Relaxed structures from a DFT study of SiF3 adsorbed on Si-terminated tetragonal MoSi2(112) precovered with 7.3 Si per nm²

They can include metastable forms and reference structures, such as a clean host or a free molecule. Learned potentials proposed many of the starting structures, and made any amorphous part.

A slab (F3Mo24Si70), relaxed in rev-vdW-DF2 with the first 48 atoms held:
97
Lattice="12.8556 0 0 -3.222 9.6417 0 0 0 25" pbc="T T F"
Si 3.178 3.18 6
Si 9.606 3.18 6
Si -0.039 6.394 6
Si 6.389 6.394 6
Si 3.172 9.608 6
Si 9.6 9.608 6
Si 5.609 2.397 6.673
Si 12.036 2.397 6.673
Si 2.392 5.611 6.673
Si 8.82 5.611 6.673
Si -0.825 8.825 6.673
Si 5.603 8.825 6.673
Mo 1.581 1.583 7.321
Mo 8.009 1.583 7.321
Mo 4.793 4.797 7.321
Mo 11.22 4.797 7.321
Mo 1.576 8.011 7.321
Mo 8.004 8.011 7.321
Si 3.982 0.769 7.968
Si 10.41 0.769 7.968
Si 0.765 3.983 7.968
Si 7.193 3.983 7.968
Si 3.977 7.197 7.968
Si 10.404 7.197 7.968
Si 3.196 3.199 8.641
Si 9.624 3.199 8.641
Si -0.02 6.413 8.641
Si 6.407 6.413 8.641
Si 3.191 9.627 8.641
Si 9.619 9.627 8.641
Mo 5.597 2.385 9.289
Mo 12.024 2.385 9.289
Mo 2.38 5.599 9.289
Mo 8.808 5.599 9.289
Mo -0.836 8.813 9.289
Mo 5.591 8.813 9.289
Si 1.57 1.571 9.937
Si 7.997 1.571 9.937
Si 4.781 4.785 9.937
Si 11.209 4.785 9.937
Si 1.564 7.999 9.937
Si 7.992 7.999 9.937
Si 4 0.787 10.609
Si 10.428 0.787 10.609
Si 0.784 4.001 10.609
Si 7.212 4.001 10.609
Si 3.995 7.215 10.609
Si 10.423 7.215 10.609
Mo 3.185 3.183 11.266
Mo 9.601 3.182 11.288
Mo -0.03 6.396 11.321
Mo 6.393 6.402 11.302
Mo 3.171 9.622 11.279
Mo 9.607 9.617 11.283
Si 2.38 5.575 11.893
Si -0.834 8.826 11.883
Si 5.614 2.379 11.956
Si 12.02 2.381 11.975
Si 8.81 5.597 11.951
Si 5.573 8.83 11.981
Si 1.606 1.575 12.496
Si 4.777 4.814 12.546
Si 11.214 4.809 12.508
Si 8.018 8.032 12.507
Si 8.014 1.537 12.607
Si 1.579 8.021 12.616
Mo 4 0.789 13.194
Mo 3.947 7.222 13.193
Mo -2.417 7.262 13.196
Mo 10.507 0.818 13.256
Mo 0.802 3.965 13.271
Mo 7.242 4.057 13.321
Si 3.226 3.219 13.779
Si 9.625 3.202 13.805
Si 6.425 6.482 13.814
Si -3.164 9.618 13.841
Si 3.152 9.596 13.838
Si -0.085 6.344 13.905
Si -0.576 8.63 14.445
Si 2.207 5.853 14.451
Si 8.813 5.719 14.635
Si 1.369 1.796 14.956
Si 7.396 1.946 15.018
Si 11.945 2.228 14.966
Si 5.11 4.291 14.976
Si -1.44 4.485 15.024
Si 7.949 8.101 15.003
Si 5.178 8.06 15.207
Si 5.033 1.902 15.287
Si 9.288 0.581 15.511
Si 3.951 6.163 15.979
Si 10.527 6.519 16.002
Si 3.129 0.614 16.075
Si 10.139 0.877 17.676
F 11.659 0.44 17.916
F 10.032 2.413 18.114
F 9.268 0.047 18.727

A slab (F3Mo24Si70), relaxed in rev-vdW-DF2 with the first 48 atoms held:
97
Lattice="12.8556 0 0 -3.222 9.6417 0 0 0 25" pbc="T T F"
Si 3.178 3.18 6
Si 9.606 3.18 6
Si -0.039 6.394 6
Si 6.389 6.394 6
Si 3.172 9.608 6
Si 9.6 9.608 6
Si 5.609 2.397 6.673
Si 12.036 2.397 6.673
Si 2.392 5.611 6.673
Si 8.82 5.611 6.673
Si -0.825 8.825 6.673
Si 5.603 8.825 6.673
Mo 1.581 1.583 7.321
Mo 8.009 1.583 7.321
Mo 4.793 4.797 7.321
Mo 11.22 4.797 7.321
Mo 1.576 8.011 7.321
Mo 8.004 8.011 7.321
Si 3.982 0.769 7.968
Si 10.41 0.769 7.968
Si 0.765 3.983 7.968
Si 7.193 3.983 7.968
Si 3.977 7.197 7.968
Si 10.404 7.197 7.968
Si 3.196 3.199 8.641
Si 9.624 3.199 8.641
Si -0.02 6.413 8.641
Si 6.407 6.413 8.641
Si 3.191 9.627 8.641
Si 9.619 9.627 8.641
Mo 5.597 2.385 9.289
Mo 12.024 2.385 9.289
Mo 2.38 5.599 9.289
Mo 8.808 5.599 9.289
Mo -0.836 8.813 9.289
Mo 5.591 8.813 9.289
Si 1.57 1.571 9.937
Si 7.997 1.571 9.937
Si 4.781 4.785 9.937
Si 11.209 4.785 9.937
Si 1.564 7.999 9.937
Si 7.992 7.999 9.937
Si 4 0.787 10.609
Si 10.428 0.787 10.609
Si 0.784 4.001 10.609
Si 7.212 4.001 10.609
Si 3.995 7.215 10.609
Si 10.423 7.215 10.609
Mo 3.181 3.187 11.267
Mo 9.596 3.189 11.273
Mo -0.027 6.399 11.32
Mo 6.396 6.395 11.283
Mo 3.173 9.626 11.279
Mo 9.615 9.605 11.276
Si 2.373 5.588 11.906
Si -0.84 8.837 11.88
Si 5.613 2.39 11.952
Si 12.011 2.364 11.977
Si 8.82 5.592 11.96
Si 5.581 8.833 11.97
Si 1.583 1.558 12.549
Si 4.761 4.814 12.54
Si 8.031 8.015 12.512
Si 8.013 1.544 12.584
Si 11.213 4.793 12.558
Si 1.576 8.033 12.635
Mo 3.998 0.817 13.194
Mo 10.462 0.77 13.187
Mo -2.38 7.25 13.213
Mo 3.956 7.245 13.189
Mo 0.833 3.981 13.281
Mo 7.235 4.067 13.3
Si 3.221 3.229 13.789
Si 9.627 3.17 13.796
Si 6.338 6.465 13.763
Si 3.158 9.624 13.842
Si -0.052 6.363 13.898
Si 9.628 9.605 13.864
Si -0.527 8.675 14.413
Si 2.25 5.827 14.477
Si 8.659 5.833 14.655
Si 1.076 1.859 14.993
Si 7.334 2.039 14.976
Si -1.205 3.943 14.954
Si 5.104 4.328 14.975
Si 7.803 8.059 15.04
Si 5.28 8.183 15.177
Si 4.977 1.946 15.336
Si 9.267 0.783 15.496
Si 11.5 1.658 15.586
Si 10.745 6.017 15.567
Si 2.998 0.742 15.967
Si 4.006 6.258 15.956
Si -1.89 7.089 17.625
F -2.601 8.519 17.688
F -0.366 7.3 18.054
F 10.297 6.202 18.771

A slab (F3Mo24Si70), relaxed in rev-vdW-DF2 with the first 48 atoms held:
97
Lattice="12.8556 0 0 -3.222 9.6417 0 0 0 25" pbc="T T F"
Si 3.178 3.18 6
Si 9.606 3.18 6
Si -0.039 6.394 6
Si 6.389 6.394 6
Si 3.172 9.608 6
Si 9.6 9.608 6
Si 5.609 2.397 6.673
Si 12.036 2.397 6.673
Si 2.392 5.611 6.673
Si 8.82 5.611 6.673
Si -0.825 8.825 6.673
Si 5.603 8.825 6.673
Mo 1.581 1.583 7.321
Mo 8.009 1.583 7.321
Mo 4.793 4.797 7.321
Mo 11.22 4.797 7.321
Mo 1.576 8.011 7.321
Mo 8.004 8.011 7.321
Si 3.982 0.769 7.968
Si 10.41 0.769 7.968
Si 0.765 3.983 7.968
Si 7.193 3.983 7.968
Si 3.977 7.197 7.968
Si 10.404 7.197 7.968
Si 3.196 3.199 8.641
Si 9.624 3.199 8.641
Si -0.02 6.413 8.641
Si 6.407 6.413 8.641
Si 3.191 9.627 8.641
Si 9.619 9.627 8.641
Mo 5.597 2.385 9.289
Mo 12.024 2.385 9.289
Mo 2.38 5.599 9.289
Mo 8.808 5.599 9.289
Mo -0.836 8.813 9.289
Mo 5.591 8.813 9.289
Si 1.57 1.571 9.937
Si 7.997 1.571 9.937
Si 4.781 4.785 9.937
Si 11.209 4.785 9.937
Si 1.564 7.999 9.937
Si 7.992 7.999 9.937
Si 4 0.787 10.609
Si 10.428 0.787 10.609
Si 0.784 4.001 10.609
Si 7.212 4.001 10.609
Si 3.995 7.215 10.609
Si 10.423 7.215 10.609
Mo 3.188 3.188 11.273
Mo 9.598 3.187 11.258
Mo -0.026 6.397 11.335
Mo 6.394 6.403 11.302
Mo 3.174 9.614 11.277
Mo 9.604 9.619 11.273
Si 12.029 2.384 11.938
Si 2.386 5.581 11.931
Si -0.849 8.82 11.893
Si 5.584 8.845 11.905
Si 5.599 2.381 11.956
Si 8.814 5.581 11.955
Si 1.585 1.562 12.546
Si 11.215 4.787 12.532
Si 8.02 8.039 12.49
Si 7.993 1.555 12.558
Si 4.783 4.805 12.574
Si 1.593 8.014 12.644
Mo 3.994 0.78 13.201
Mo 10.427 0.812 13.176
Mo 0.836 3.975 13.249
Mo 10.391 7.258 13.227
Mo 7.25 4.015 13.307
Mo 4.048 7.263 13.258
Si 3.223 3.196 13.795
Si 9.649 3.172 13.781
Si 6.458 6.386 13.82
Si 3.15 9.606 13.846
Si -0.105 6.361 13.935
Si 9.591 9.638 13.861
Si -0.631 8.672 14.449
Si 2.165 5.82 14.482
Si 5.808 8.709 14.522
Si 8.876 5.613 14.687
Si -1.285 4.202 14.946
Si 1.093 1.902 14.989
Si 7.426 1.946 14.974
Si 5.183 4.138 14.999
Si 8.147 7.883 15.104
Si 11.527 1.857 15.33
Si 5.031 1.798 15.362
Si 4.098 6.132 15.623
Si 9.388 0.887 15.89
Si -2.076 6.289 15.928
Si 2.972 0.729 15.991
F 3.253 8.677 17.431
Si 4.027 7.29 17.632
F 5.464 7.634 18.233
F 3.248 6.49 18.769

A slab (F3Mo24Si70), relaxed in rev-vdW-DF2 with the first 48 atoms held:
97
Lattice="12.8556 0 0 -3.222 9.6417 0 0 0 25" pbc="T T F"
Si 3.178 3.18 6
Si 9.606 3.18 6
Si -0.039 6.394 6
Si 6.389 6.394 6
Si 3.172 9.608 6
Si 9.6 9.608 6
Si 5.609 2.397 6.673
Si 12.036 2.397 6.673
Si 2.392 5.611 6.673
Si 8.82 5.611 6.673
Si -0.825 8.825 6.673
Si 5.603 8.825 6.673
Mo 1.581 1.583 7.321
Mo 8.009 1.583 7.321
Mo 4.793 4.797 7.321
Mo 11.22 4.797 7.321
Mo 1.576 8.011 7.321
Mo 8.004 8.011 7.321
Si 3.982 0.769 7.968
Si 10.41 0.769 7.968
Si 0.765 3.983 7.968
Si 7.193 3.983 7.968
Si 3.977 7.197 7.968
Si 10.404 7.197 7.968
Si 3.196 3.199 8.641
Si 9.624 3.199 8.641
Si -0.02 6.413 8.641
Si 6.407 6.413 8.641
Si 3.191 9.627 8.641
Si 9.619 9.627 8.641
Mo 5.597 2.385 9.289
Mo 12.024 2.385 9.289
Mo 2.38 5.599 9.289
Mo 8.808 5.599 9.289
Mo -0.836 8.813 9.289
Mo 5.591 8.813 9.289
Si 1.57 1.571 9.937
Si 7.997 1.571 9.937
Si 4.781 4.785 9.937
Si 11.209 4.785 9.937
Si 1.564 7.999 9.937
Si 7.992 7.999 9.937
Si 4 0.787 10.609
Si 10.428 0.787 10.609
Si 0.784 4.001 10.609
Si 7.212 4.001 10.609
Si 3.995 7.215 10.609
Si 10.423 7.215 10.609
Mo 3.185 3.183 11.266
Mo 9.601 3.182 11.288
Mo -0.03 6.396 11.322
Mo 6.393 6.402 11.302
Mo 3.171 9.622 11.279
Mo 9.607 9.617 11.283
Si 2.38 5.575 11.893
Si -0.834 8.826 11.883
Si 5.614 2.38 11.956
Si 12.019 2.381 11.976
Si 8.809 5.597 11.951
Si 5.574 8.83 11.981
Si 1.605 1.574 12.497
Si 4.776 4.815 12.546
Si 11.214 4.809 12.508
Si 8.019 8.031 12.509
Si 8.013 1.538 12.606
Si 1.579 8.021 12.617
Mo 4 0.789 13.194
Mo 3.947 7.222 13.192
Mo -2.415 7.262 13.193
Mo 10.507 0.817 13.257
Mo 0.802 3.965 13.272
Mo 7.241 4.057 13.32
Si 3.226 3.219 13.779
Si 9.624 3.204 13.807
Si 6.421 6.481 13.812
Si -3.165 9.615 13.842
Si 3.153 9.596 13.838
Si -0.085 6.345 13.905
Si -0.577 8.631 14.445
Si 2.208 5.853 14.45
Si 8.812 5.726 14.636
Si 1.369 1.793 14.956
Si 7.395 1.949 15.016
Si 11.945 2.226 14.966
Si 5.11 4.292 14.976
Si -1.438 4.484 15.026
Si 7.937 8.103 15.005
Si 5.178 8.061 15.207
Si 5.032 1.903 15.288
Si 9.284 0.584 15.51
Si 3.951 6.164 15.979
Si 10.533 6.518 15.998
Si 3.132 0.614 16.076
Si 10.127 0.885 17.675
F 11.638 0.425 17.93
F 10.042 2.425 18.1
F 9.235 0.076 18.726
